Relaxed structures from a DFT study of a free-standing 0.61 nm thick (100) film of Al3Sc (Pm-3m); 3 atomic layers, both faces Al-terminated, with 6 N atoms/nm² adsorbed in an ordered layer on the top face

They can include metastable forms, forms that only their symmetry keeps from distorting, and reference structures, such as a clean host or a free molecule. Many lattices were held, and may come from another functional.

A film (5 Al, 1 N and 1 Sc atoms), relaxed in PBEsol:
7
Lattice="4.0866 0 0 0 4.0866 0 0 0 19.1" pbc="T T F"
Al 4.044 2.002 7.455
Al 2 4.048 7.455
Sc 4.043 4.045 9.521
Al 2 2.003 9.587
Al 4.042 2.002 11.669
Al 1.999 4.043 11.667
N 1.998 1.998 12.105

A film (5 Al, 1 N and 1 Sc atoms), relaxed in PBEsol:
7
Lattice="4.0866 0 0 0 4.0866 0 0 0 19.1" pbc="T T F"
Al 2.145 0.105 7.485
Al 0.102 2.148 7.485
Sc 0.102 0.105 9.625
Al 2.145 2.148 9.653
Al 2.145 0.105 11.753
Al 0.102 2.148 11.753
N 0.102 0.105 12.055

A film (5 Al, 1 N and 1 Sc atoms), relaxed in r2SCAN:
7
Lattice="4.0866 0 0 0 4.0866 0 0 0 19.1" pbc="T T F"
Al 2.145 0.105 7.483
Al 0.102 2.148 7.483
Sc 0.102 0.105 9.618
Al 2.145 2.148 9.657
Al 2.145 0.105 11.757
Al 0.102 2.148 11.757
N 0.102 0.105 12.057
